Relaxed structures from a DFT study of interstitial F in a stack of amorphous SiO2 between Mo(110) electrodes with 1.8 more O per nm²

They can include metastable forms and reference structures, such as a clean host or a free molecule. Learned potentials proposed many of the starting structures, and made any amorphous part.

A periodic cell (FMo80O88Si42), relaxed in r2SCAN:
211
Lattice="10.3305 0 0 -0.961 10.8722 0 0.6395 -0.0669 28.3016" pbc="T T T"
Mo 8.183 0.449 0.011
Mo 0.247 2.491 0.004
Mo 7.994 3.101 0.018
Mo 2.422 7.179 0.014
Mo 2.075 9.819 0.041
Mo -0.448 10.748 0.026
Mo 2.951 1.725 0.064
Mo 7.689 5.809 0.124
Mo 7.312 8.509 0.079
Mo 4.375 -0.005 2.12
Mo 6.696 2.116 2.128
Mo 0.99 8.867 2.121
Mo 8.671 9.531 2.132
Mo 5.995 10.264 2.135
Mo 1.705 0.741 2.226
Mo 9.359 1.392 2.172
Mo 4.13 2.747 2.208
Mo 1.435 3.451 2.196
Mo 9.134 4.111 2.213
Mo 6.502 4.802 2.191
Mo 3.857 5.476 2.16
Mo 1.203 6.149 2.216
Mo 8.921 6.817 2.186
Mo 6.22 7.521 2.169
Mo 3.626 8.178 2.195
Mo 8.02 0.473 4.229
Mo -0.313 10.495 4.267
Mo 5.532 1.047 4.411
Mo 2.889 1.735 4.438
Mo 7.948 3.104 4.433
Mo 5.297 3.772 4.432
Mo 2.659 4.45 4.444
Mo 7.695 5.804 4.429
Mo 5.042 6.473 4.433
Mo 2.414 7.164 4.409
Mo -0.229 7.841 4.445
Mo 7.428 8.48 4.383
Mo 4.823 9.186 4.408
Mo 2.189 9.888 4.424
Mo 0.268 2.475 4.452
Mo 0.016 5.143 4.467
F 8.482 10.847 5.602
Mo 4.371 0.03 6.618
Mo 6.264 7.502 6.602
Mo 1.032 8.871 6.644
Mo 1.711 0.744 6.739
Mo 6.701 2.086 6.704
Mo 4.078 2.75 6.688
Mo 1.46 3.452 6.693
Mo 9.121 4.142 6.717
Mo 6.494 4.761 6.666
Mo 3.828 5.487 6.663
Mo 1.217 6.143 6.715
Mo 8.893 6.833 6.705
Mo 3.623 8.17 6.656
Mo 6.006 10.181 6.746
Mo 9.366 1.578 6.926
Mo 8.707 9.401 7
Mo 5.13 6.463 8.75
Mo 5.547 1.038 8.782
Mo 2.947 1.626 8.78
Mo 7.687 5.915 8.81
Mo 4.835 9.242 8.751
Mo 2.19 9.885 8.78
Mo 8.177 0.558 8.925
Mo -0.03 5.109 8.856
Mo 0.167 2.628 8.98
Mo 7.812 3.074 8.993
Mo 5.211 3.909 8.954
Mo 2.603 4.361 8.963
Mo 2.483 7.27 8.964
Mo -0.164 7.833 8.951
Mo 7.339 8.478 9.033
Mo -0.384 10.349 8.999
O 1.885 2.705 10.056
O 9.364 6.287 10.379
O 9.75 0.54 10.459
O 4.121 6.957 10.541
O 6.403 3.195 10.627
Si 4.274 5.348 10.933
Si 1.215 8.666 10.89
O 7.197 8.562 10.963
O 2.7 5.009 11.369
O 1.765 9.851 11.88
Si 9.814 6.497 11.965
O 0.698 7.576 12.016
Si 9.789 0.555 12.1
Si 6.513 3.932 12.081
O 5.293 4.998 12.204
O 8.113 4.391 12.279
O 0.246 5.121 12.463
Si 7.678 8.584 12.491
O 0.929 0.928 12.579
O 8.844 1.747 12.645
Si 1.81 4.716 12.69
O 8.494 9.977 12.718
O 8.588 7.236 12.765
O 4.058 9.892 13.047
O 2.052 3.182 13.117
Si 8.343 3.111 13.348
Si 2.467 10.102 13.304
O 6.691 2.927 13.384
O 6.426 8.662 13.521
Si 1.792 1.694 13.686
O 3.102 0.747 13.841
O 2.397 5.615 13.883
Si 5.135 9.383 14.153
O 1.991 9.033 14.447
O 9.233 3.462 14.65
O 5.476 10.735 14.984
O 1.004 1.908 15.102
O 4.393 8.307 15.111
O 5.323 2.355 15.52
Si 2.388 5.34 15.473
Si 2.859 8.326 15.635
Si 0.114 3.133 15.724
O 3.757 4.553 15.834
O 1.077 4.446 15.898
Si 6.239 1.087 15.99
O 2.349 6.846 16.079
O 7.729 1.591 16.338
Si 4.904 3.614 16.456
O 6.278 4.423 16.857
O 2.783 9.277 16.939
O 9.826 2.682 17.174
O 5.569 0.629 17.395
O 5.243 6.768 17.367
Si 8.696 1.575 17.625
O 0.346 9.834 17.683
O 9.345 0.114 17.822
O 4.294 2.981 17.82
Si 6.404 5.683 17.868
O 7.955 6.147 18.079
Si 1.896 9.991 18.064
O 3.159 0.69 18.3
Si 4.554 1.483 18.347
Si 9.382 10.026 18.626
Si 4.47 6.628 18.826
O 8.729 8.56 18.818
O 2.906 6.178 18.913
O 7.844 1.804 19.01
O 0.193 6.595 19.083
Si 8.927 6.983 19.116
O 5.586 5.492 19.309
O 4.699 8.033 19.548
O 2.193 9.283 19.464
O 5.277 1.56 19.789
Si 1.587 6.262 19.895
O 9.813 10.706 20.046
Si 6.811 1.117 20.084
O 5.863 10.36 20.102
O 8.371 6.711 20.604
O 1.372 4.86 20.676
Si 5.192 9.019 20.713
Si 2.303 8.921 21.021
O 1.961 7.337 21.054
O 7.186 1.625 21.56
O 6.346 8.277 21.563
O 3.807 9.29 21.552
Si -0.215 10.521 21.635
Si 7.397 7.062 21.828
O 1.155 9.687 21.848
Si 1.247 4.335 22.195
O 6.577 5.753 22.236
O 8.778 9.791 22.2
O 10.253 3.397 22.347
O 0.983 1.012 22.468
O 2.505 3.356 22.591
Si 7.433 1.538 23.135
O 8.278 7.466 23.127
O 4.879 4.189 23.203
O 1.228 5.572 23.248
Si 10.363 2.051 23.267
O 8.982 1.233 23.451
Si 5.771 5.465 23.589
Si 8.43 9.006 23.574
O 7.213 2.994 23.763
Si 3.553 3.525 23.808
O 6.482 0.468 23.888
O 4.839 6.693 24.034
O 7.101 9.388 24.424
O 9.76 9.228 24.482
O 3.978 2.242 24.703
O 0.514 2.548 24.74
O 4.38 9.101 24.709
Si 1.754 5.648 24.801
O 2.943 4.557 24.891
O 6.768 5.207 24.864
Si 5.685 10.069 24.884
O 2.444 7.135 25.023
Si 4.035 7.566 25.121
Si 7.224 3.697 25.197
O 0.448 5.084 25.66
O 8.652 3.536 25.95
Si 10.37 3.465 26.041
O 6.078 2.993 26.136
Si 9.844 9.286 26.072
Si 4.468 2.368 26.281
O 5.726 10.463 26.465
O 4.594 7.395 26.674
O 9.224 7.918 26.722
O 9.082 10.58 26.703
O 0.997 9.376 26.792
O 2.421 5.564 27.183
Mo 5.461 9.071 28.121
Mo 6.147 0.86 28.209
Mo 5.914 3.742 28.294
Mo 3.416 4.228 28.292
Mo 0.721 5.144 28.255
Mo 5.704 6.35 28.291
Mo 0.358 7.67 28.277

A periodic cell (FMo80O88Si42), relaxed in r2SCAN:
211
Lattice="10.3305 0 0 -0.961 10.8722 0 0.6395 -0.0669 28.3016" pbc="T T T"
Mo 8.004 3.115 0.034
Mo 5.33 3.79 0.033
Mo 2.776 4.333 0.03
Mo 5.129 6.456 -0.003
Mo 2.465 7.235 0.031
Mo -0.094 7.78 0.011
Mo -0.436 10.721 0.019
Mo 8.169 0.503 0.083
Mo 2.97 1.744 0.08
Mo 7.718 5.875 0.081
Mo 2.129 9.905 0.099
Mo 8.925 6.844 2.146
Mo 8.674 9.577 2.096
Mo 4.393 0.017 2.152
Mo 1.69 0.757 2.247
Mo 9.387 1.413 2.2
Mo 6.747 2.119 2.213
Mo 4.16 2.756 2.222
Mo 1.474 3.45 2.2
Mo 9.165 4.126 2.222
Mo 6.537 4.82 2.2
Mo 3.892 5.482 2.156
Mo 1.235 6.152 2.219
Mo 6.251 7.541 2.161
Mo 3.646 8.19 2.201
Mo 0.994 8.904 2.172
Mo 6.029 10.268 2.165
Mo -0.302 7.981 4.215
Mo 8.21 0.402 4.418
Mo 5.572 1.066 4.438
Mo 2.924 1.732 4.437
Mo 7.969 3.097 4.445
Mo 2.683 4.461 4.442
Mo 0.036 5.095 4.431
Mo 7.718 5.813 4.426
Mo 5.072 6.503 4.424
Mo 2.504 7.176 4.384
Mo 7.473 8.544 4.416
Mo 4.851 9.231 4.421
Mo 2.213 9.907 4.433
Mo -0.455 10.61 4.443
Mo 0.269 2.453 4.478
Mo 5.325 3.782 4.457
F 0.234 7.277 6.039
Mo 4.413 0.065 6.63
Mo 6.255 7.522 6.633
Mo 1.7 0.734 6.715
Mo 9.389 1.409 6.734
Mo 6.761 2.084 6.711
Mo 4.107 2.745 6.705
Mo 1.489 3.404 6.723
Mo 9.145 4.119 6.729
Mo 6.495 4.756 6.662
Mo 3.892 5.467 6.7
Mo 3.646 8.181 6.675
Mo 1.129 9.041 6.711
Mo 8.667 9.598 6.733
Mo 6.055 10.223 6.657
Mo 8.686 6.806 6.817
Mo 1.418 5.917 6.952
Mo 4.862 9.273 8.75
Mo 5.584 1.023 8.785
Mo 2.977 1.653 8.81
Mo 5.145 6.488 8.793
Mo 2.191 9.935 8.816
Mo 8.25 0.453 8.886
Mo 7.854 3.08 8.91
Mo -0.056 5.051 8.874
Mo 7.682 5.926 8.859
Mo -0.202 7.934 8.929
Mo -0.419 10.433 8.929
Mo 0.192 2.519 8.967
Mo 5.219 3.907 8.984
Mo 2.519 7.315 8.997
Mo 7.346 8.626 9.015
Mo 2.671 4.287 9.087
O 1.848 2.683 10.115
O 9.792 0.653 10.442
O 9.33 6.292 10.359
O 6.46 3.195 10.612
O 4.138 6.955 10.603
O 7.147 8.472 10.94
Si 1.185 8.665 10.885
Si 4.299 5.349 10.963
O 2.71 4.977 11.364
Si 9.792 6.491 11.942
O 1.757 9.846 11.87
O 0.671 7.575 12.008
Si 9.797 0.569 12.083
Si 6.537 3.911 12.077
O 5.307 4.966 12.225
O 8.124 4.398 12.305
O 0.241 5.116 12.422
Si 7.654 8.563 12.456
O 0.929 0.874 12.626
O 8.458 9.971 12.613
O 8.87 1.756 12.656
Si 1.794 4.698 12.676
O 8.574 7.228 12.757
O 4.056 9.889 13.033
O 2.019 3.165 13.114
Si 2.465 10.1 13.292
O 6.71 2.902 13.378
Si 8.358 3.112 13.361
O 6.425 8.667 13.511
Si 1.793 1.678 13.701
O 3.116 0.747 13.839
O 2.378 5.599 13.868
Si 5.132 9.387 14.141
O 1.988 9.032 14.436
O 9.247 3.458 14.665
O 5.478 10.738 14.97
O 1.02 1.9 15.125
O 4.391 8.316 15.105
O 5.33 2.356 15.508
Si 2.387 5.334 15.462
Si 2.856 8.326 15.625
Si 0.124 3.125 15.74
O 3.763 4.552 15.811
O 1.085 4.44 15.909
Si 6.241 1.087 15.981
O 2.352 6.842 16.06
O 7.732 1.584 16.341
Si 4.905 3.614 16.441
O 6.277 4.42 16.849
O 2.767 9.267 16.936
O 9.828 2.674 17.187
O 5.238 6.764 17.344
O 5.561 0.627 17.381
Si 8.691 1.572 17.634
O 0.332 9.83 17.687
O 9.331 0.108 17.844
O 4.287 2.981 17.801
Si 6.403 5.687 17.852
O 7.956 6.148 18.056
Si 1.884 9.99 18.059
O 3.148 0.691 18.276
Si 4.543 1.482 18.329
Si 9.374 10.017 18.638
Si 4.466 6.636 18.804
O 8.728 8.547 18.832
O 2.906 6.174 18.9
O 7.831 1.813 19.012
O 0.193 6.576 19.08
Si 8.927 6.966 19.108
O 5.589 5.511 19.298
O 4.682 8.053 19.508
O 2.183 9.298 19.467
O 5.259 1.561 19.774
Si 1.591 6.249 19.889
Si 6.793 1.127 20.083
O 5.855 10.371 20.098
O 9.809 10.691 20.059
O 8.361 6.67 20.587
O 1.391 4.851 20.681
Si 5.183 9.021 20.685
O 1.962 7.332 21.042
Si 2.3 8.916 21.017
O 6.343 8.264 21.511
O 3.807 9.28 21.541
O 7.152 1.639 21.562
Si -0.217 10.502 21.648
Si 7.37 7.034 21.792
O 1.154 9.668 21.86
Si 1.26 4.319 22.198
O 6.528 5.742 22.206
O 8.779 9.771 22.215
O 10.262 3.381 22.331
O 0.98 0.993 22.479
O 2.515 3.341 22.605
Si 7.416 1.545 23.135
O 8.235 7.437 23.102
O 4.885 4.177 23.232
Si 10.352 2.039 23.257
O 1.231 5.55 23.259
O 8.968 1.219 23.427
Si 5.765 5.47 23.588
Si 8.372 8.973 23.561
O 7.233 3.002 23.771
Si 3.559 3.506 23.828
O 6.458 0.484 23.891
O 4.834 6.696 24.042
O 7.033 9.364 24.382
O 9.664 9.148 24.528
O 3.986 2.222 24.719
O 0.491 2.539 24.732
O 4.337 9.106 24.711
O 6.798 5.235 24.839
Si 1.761 5.631 24.812
O 2.947 4.537 24.91
Si 5.643 10.072 24.876
O 2.439 7.121 25.03
Si 4.026 7.566 25.133
Si 7.234 3.724 25.196
O 0.466 5.07 25.684
Si 10.374 3.449 26.048
O 8.655 3.553 25.966
O 6.064 3.06 26.128
Si 9.783 9.054 26.105
Si 4.494 2.357 26.293
O 5.715 10.462 26.453
O 4.599 7.403 26.681
O 0.925 9.336 26.746
O 9.3 7.625 26.754
O 8.822 10.126 26.911
O 2.46 5.586 27.205
Mo 5.494 9.125 28.137
Mo 6.175 0.886 28.215
Mo 0.896 2.412 28.289
Mo 0.756 5.1 28.26
Mo 8.037 8.506 28.298

A periodic cell (FMo80O88Si42), relaxed in r2SCAN:
211
Lattice="10.3305 0 0 -0.961 10.8722 0 0.6395 -0.0669 28.3016" pbc="T T T"
Mo 8.001 3.115 0.025
Mo 5.332 3.779 0.032
Mo 2.781 4.321 0.026
Mo 5.121 6.45 -0.003
Mo 2.459 7.217 0.024
Mo -0.102 7.786 0.027
Mo -0.441 10.726 0.012
Mo 8.166 0.508 0.074
Mo 2.966 1.742 0.081
Mo 7.721 5.866 0.085
Mo 2.114 9.88 0.111
Mo 4.396 0.022 2.148
Mo 3.901 5.473 2.15
Mo 8.917 6.843 2.147
Mo 6.247 7.542 2.148
Mo 8.66 9.581 2.087
Mo 1.686 0.754 2.243
Mo 9.383 1.412 2.195
Mo 6.749 2.118 2.212
Mo 4.156 2.754 2.226
Mo 1.476 3.447 2.198
Mo 9.171 4.125 2.222
Mo 6.539 4.814 2.202
Mo 1.232 6.147 2.214
Mo 3.651 8.188 2.194
Mo 1.002 8.899 2.188
Mo 6.027 10.269 2.156
Mo -0.389 8 4.237
Mo 2.581 7.144 4.343
Mo 8.21 0.399 4.418
Mo 5.572 1.06 4.44
Mo 2.923 1.727 4.439
Mo 7.964 3.09 4.448
Mo 0.013 5.068 4.435
Mo 7.732 5.803 4.44
Mo 5.086 6.5 4.425
Mo 7.463 8.546 4.393
Mo 4.851 9.234 4.419
Mo 2.222 9.918 4.428
Mo -0.461 10.604 4.438
Mo 0.272 2.452 4.476
Mo 5.324 3.774 4.457
Mo 2.686 4.448 4.459
F 0.868 7.235 5.635
Mo 4.413 0.05 6.629
Mo 6.307 7.518 6.62
Mo 1.703 0.727 6.708
Mo 9.4 1.396 6.728
Mo 6.766 2.079 6.712
Mo 4.115 2.747 6.71
Mo 1.49 3.384 6.738
Mo 9.165 4.109 6.742
Mo 6.524 4.763 6.658
Mo 3.895 5.461 6.708
Mo 8.837 6.835 6.742
Mo 3.694 8.177 6.702
Mo 1.079 9.024 6.737
Mo 8.688 9.568 6.703
Mo 6.064 10.21 6.652
Mo 1.35 5.889 7.068
Mo 5.589 1.01 8.776
Mo 2.977 1.63 8.813
Mo 7.707 5.925 8.797
Mo 5.189 6.472 8.783
Mo 4.888 9.264 8.754
Mo 2.192 9.899 8.798
Mo 8.257 0.432 8.863
Mo 7.853 3.058 8.918
Mo -0.037 5.005 8.925
Mo -0.245 7.891 8.865
Mo -0.414 10.411 8.934
Mo 0.2 2.457 8.986
Mo 5.222 3.89 8.991
Mo 2.562 7.31 9.003
Mo 7.374 8.599 9.002
Mo 2.672 4.237 9.123
O 1.852 2.64 10.148
O 9.807 0.658 10.435
O 9.322 6.268 10.35
O 6.475 3.2 10.616
O 4.157 6.942 10.582
Si 1.2 8.711 10.849
O 7.126 8.477 10.926
Si 4.305 5.338 10.956
O 2.711 4.983 11.367
Si 9.783 6.507 11.925
O 0.645 7.609 11.94
O 1.745 9.863 11.886
Si 9.796 0.579 12.079
Si 6.546 3.921 12.078
O 5.312 4.97 12.222
O 8.13 4.412 12.31
O 0.246 5.149 12.426
Si 7.638 8.573 12.441
O 0.92 0.872 12.648
O 8.873 1.776 12.637
O 8.439 9.983 12.597
Si 1.793 4.71 12.682
O 8.567 7.244 12.741
O 4.049 9.899 13.037
O 2.002 3.174 13.114
Si 2.459 10.112 13.301
O 6.717 2.913 13.38
Si 8.364 3.123 13.361
O 6.416 8.672 13.503
Si 1.788 1.687 13.71
O 3.115 0.761 13.848
O 2.383 5.607 13.873
Si 5.129 9.395 14.141
O 1.986 9.043 14.448
O 9.253 3.464 14.667
O 5.481 10.746 14.967
O 1.026 1.913 15.138
O 4.392 8.325 15.109
O 5.334 2.364 15.509
Si 2.39 5.343 15.467
Si 2.857 8.335 15.632
Si 0.126 3.135 15.748
O 3.764 4.558 15.813
O 1.085 4.452 15.917
Si 6.244 1.093 15.981
O 2.355 6.85 16.065
O 7.735 1.587 16.344
Si 4.908 3.62 16.442
O 6.279 4.429 16.849
O 2.771 9.269 16.947
O 9.827 2.684 17.193
O 5.238 6.771 17.347
O 5.562 0.633 17.38
Si 8.693 1.577 17.639
O 0.335 9.83 17.693
O 9.337 0.115 17.848
O 4.291 2.988 17.803
Si 6.403 5.693 17.854
O 7.956 6.152 18.059
Si 1.886 9.996 18.065
O 3.146 0.7 18.272
Si 4.544 1.487 18.328
Si 9.376 10.02 18.643
Si 4.465 6.639 18.806
O 8.726 8.551 18.834
O 2.905 6.176 18.9
O 7.83 1.814 19.016
O 0.193 6.579 19.079
Si 8.927 6.971 19.11
O 5.588 5.514 19.299
O 4.679 8.054 19.515
O 2.188 9.315 19.477
O 5.258 1.562 19.774
Si 1.59 6.252 19.889
Si 6.791 1.128 20.085
O 5.853 10.372 20.103
O 9.811 10.69 20.065
O 8.364 6.673 20.59
O 1.389 4.854 20.68
Si 5.183 9.021 20.691
O 1.96 7.335 21.04
Si 2.301 8.919 21.024
O 6.344 8.263 21.515
O 7.149 1.642 21.563
O 3.808 9.279 21.55
Si -0.217 10.5 21.654
Si 7.371 7.033 21.795
O 1.153 9.666 21.869
Si 1.257 4.319 22.196
O 6.532 5.739 22.208
O 8.778 9.77 22.218
O 10.261 3.38 22.328
O 0.98 0.992 22.484
O 2.513 3.341 22.601
Si 7.416 1.546 23.135
O 8.234 7.435 23.106
O 4.884 4.174 23.23
Si 10.35 2.04 23.257
O 1.227 5.55 23.258
O 8.967 1.219 23.426
Si 5.763 5.467 23.587
Si 8.372 8.971 23.564
O 7.234 3.002 23.772
Si 3.557 3.505 23.825
O 6.458 0.483 23.89
O 4.832 6.695 24.037
O 7.033 9.363 24.385
O 9.665 9.145 24.53
O 3.983 2.222 24.718
O 0.488 2.543 24.731
O 4.337 9.105 24.71
O 6.789 5.231 24.845
Si 1.759 5.631 24.809
O 2.945 4.538 24.904
Si 5.642 10.071 24.874
O 2.438 7.12 25.028
Si 4.026 7.564 25.129
Si 7.231 3.721 25.199
O 0.465 5.073 25.685
Si 10.374 3.452 26.048
O 8.653 3.554 25.968
O 6.068 3.045 26.129
Si 9.785 9.048 26.107
Si 4.491 2.353 26.293
O 5.714 10.462 26.452
O 4.6 7.396 26.676
O 0.925 9.337 26.747
O 9.302 7.619 26.756
O 8.817 10.117 26.91
O 2.461 5.572 27.199
Mo 5.475 9.12 28.13
Mo 6.164 0.877 28.212
Mo 0.892 2.411 28.292
Mo 0.757 5.104 28.258
Mo 8.034 8.499 28.291

A periodic cell (FMo80O88Si42), relaxed in r2SCAN:
211
Lattice="10.3305 0 0 -0.961 10.8722 0 0.6395 -0.0669 28.3016" pbc="T T T"
Mo 2.965 1.699 0.027
Mo 7.996 3.111 0.032
Mo 5.328 3.758 0.007
Mo 2.456 7.193 0.016
Mo -0.094 7.767 0.03
Mo 7.393 8.545 0.017
Mo -0.442 10.693 -0.001
Mo 8.157 0.463 0.089
Mo 7.742 5.872 0.053
Mo 2.131 9.87 0.104
Mo 1.493 3.379 2.127
Mo 3.879 5.453 2.144
Mo 8.9 6.809 2.135
Mo 6.224 7.523 2.13
Mo 8.667 9.526 2.136
Mo 3.418 10.86 2.138
Mo 1.683 0.716 2.227
Mo 9.379 1.371 2.182
Mo 6.737 2.09 2.208
Mo 4.156 2.722 2.201
Mo 9.151 4.092 2.191
Mo 6.508 4.789 2.184
Mo 1.229 6.114 2.197
Mo 3.622 8.156 2.209
Mo 0.979 8.867 2.188
Mo 6.014 10.244 2.156
Mo 0.196 4.924 4.311
Mo 7.537 5.773 4.347
Mo 8.183 0.377 4.42
Mo 5.563 1.045 4.433
Mo 2.905 1.692 4.421
Mo 7.962 3.078 4.436
Mo 2.691 4.411 4.421
Mo 5.039 6.47 4.419
Mo 2.418 7.152 4.426
Mo -0.168 8.007 4.354
Mo 7.431 8.555 4.404
Mo 4.822 9.193 4.402
Mo 2.204 9.895 4.434
Mo -0.466 10.565 4.436
Mo 0.264 2.403 4.463
Mo 5.297 3.738 4.454
F 9.372 6.275 5.273
Mo 4.353 0.018 6.601
Mo 6.239 7.514 6.638
Mo 3.622 8.167 6.648
Mo 1.671 0.729 6.694
Mo 9.372 1.388 6.726
Mo 6.713 2.052 6.698
Mo 4.082 2.75 6.696
Mo 1.454 3.405 6.703
Mo 6.495 4.764 6.684
Mo 3.824 5.469 6.681
Mo 0.989 8.861 6.651
Mo 8.658 9.581 6.717
Mo 6.025 10.205 6.663
Mo 9.095 4.053 6.8
Mo 1.299 6.108 6.785
Mo 8.737 6.979 7.052
Mo 2.16 9.885 8.745
Mo 5.561 1.009 8.758
Mo 2.957 1.619 8.79
Mo 5.106 6.488 8.754
Mo 4.811 9.265 8.765
Mo 8.227 0.447 8.871
Mo 7.85 3.055 8.908
Mo -0.035 5.066 8.853
Mo 7.653 5.896 8.931
Mo 2.48 7.264 8.949
Mo -0.225 7.894 8.925
Mo -0.413 10.418 8.929
Mo 0.196 2.514 8.975
Mo 5.207 3.902 8.963
Mo 2.597 4.305 9.009
Mo 7.268 8.636 9.086
O 1.86 2.693 10.09
O 9.824 0.728 10.413
O 9.356 6.289 10.375
O 4.066 6.953 10.548
O 6.508 3.323 10.601
Si 4.258 5.35 10.934
Si 1.211 8.84 10.853
O 7.092 8.432 10.986
O 2.69 4.982 11.376
Si 9.831 6.568 11.94
O 0.707 7.653 11.889
O 1.771 9.924 11.937
Si 9.792 0.652 12.058
Si 6.542 4.002 12.081
O 5.284 5.024 12.203
O 8.113 4.516 12.353
O 0.256 5.212 12.485
Si 7.649 8.614 12.479
O 8.91 1.888 12.601
O 8.367 10.07 12.564
O 0.914 0.878 12.665
Si 1.797 4.736 12.703
O 8.644 7.335 12.77
O 1.968 3.193 13.133
O 4.068 9.941 13.092
O 6.714 2.962 13.36
Si 8.361 3.199 13.365
Si 2.476 10.153 13.353
O 6.441 8.684 13.557
Si 1.769 1.707 13.733
O 3.104 0.796 13.9
O 2.419 5.618 13.89
Si 5.148 9.409 14.183
O 1.999 9.07 14.484
O 9.231 3.507 14.692
O 5.514 10.747 15.019
O 4.402 8.33 15.132
O 0.991 1.931 15.153
O 5.352 2.368 15.524
Si 2.402 5.355 15.483
Si 2.87 8.346 15.659
Si 0.113 3.168 15.762
O 3.771 4.563 15.835
O 1.089 4.473 15.922
Si 6.264 1.106 16.013
O 2.363 6.861 16.084
O 7.752 1.609 16.369
Si 4.92 3.626 16.454
O 6.293 4.435 16.852
O 2.796 9.279 16.976
O 9.829 2.723 17.217
O 5.246 6.775 17.34
O 5.58 0.65 17.412
Si 8.709 1.603 17.663
O 0.351 9.847 17.697
O 4.304 2.999 17.818
Si 6.418 5.706 17.848
O 9.362 0.144 17.87
O 7.971 6.17 18.039
Si 1.899 10.007 18.084
O 3.163 0.709 18.3
Si 4.556 1.502 18.354
Si 9.395 10.033 18.652
Si 4.474 6.644 18.8
O 8.743 8.563 18.832
O 2.918 6.168 18.899
O 7.842 1.832 19.036
O 0.208 6.589 19.072
Si 8.942 6.98 19.096
O 5.609 5.532 19.297
O 4.673 8.066 19.498
O 2.18 9.316 19.494
O 5.268 1.584 19.801
Si 1.601 6.248 19.884
Si 6.8 1.135 20.095
O 5.851 10.378 20.089
O -0.495 10.686 20.081
O 8.371 6.664 20.57
O 1.386 4.847 20.669
Si 5.187 9.025 20.677
O 1.979 7.322 21.042
Si 2.311 8.909 21.036
O 6.357 8.265 21.484
O 7.169 1.621 21.577
O 3.82 9.274 21.552
Si -0.2 10.487 21.669
Si 7.369 7.025 21.766
O 1.164 9.646 21.892
Si 1.263 4.307 22.184
O 6.515 5.739 22.176
O 8.79 9.758 22.225
O 10.273 3.359 22.32
O 0.998 0.976 22.504
O 2.526 3.335 22.581
Si 7.432 1.536 23.148
O 8.228 7.414 23.083
O 4.896 4.169 23.225
O 1.229 5.535 23.249
Si 10.362 2.028 23.263
O 8.981 1.205 23.442
Si 5.769 5.47 23.568
Si 8.368 8.944 23.555
O 7.255 3.002 23.762
Si 3.567 3.495 23.808
O 6.468 0.485 23.912
O 4.835 6.692 24.028
O 7.026 9.34 24.367
O 9.651 9.086 24.536
O 3.995 2.205 24.69
O 0.498 2.543 24.732
O 4.333 9.1 24.706
O 6.813 5.245 24.812
Si 1.765 5.617 24.799
O 2.949 4.521 24.89
Si 5.646 10.057 24.874
O 2.441 7.107 25.016
Si 4.025 7.557 25.121
Si 7.243 3.736 25.18
O 0.47 5.068 25.678
Si 10.373 3.449 26.046
O 8.656 3.563 25.963
O 6.063 3.076 26.099
Si 9.754 8.994 26.113
Si 4.514 2.331 26.26
O 5.732 10.43 26.454
O 4.596 7.391 26.671
O 0.898 9.274 26.743
O 9.262 7.57 26.774
O 8.807 10.084 26.909
O 2.475 5.552 27.181
Mo 5.453 9.095 28.122
Mo 6.165 0.857 28.202
Mo 0.772 5.08 28.24
Mo 0.902 2.359 28.266
Mo 3.423 4.211 28.293
Mo 5.757 6.368 28.298
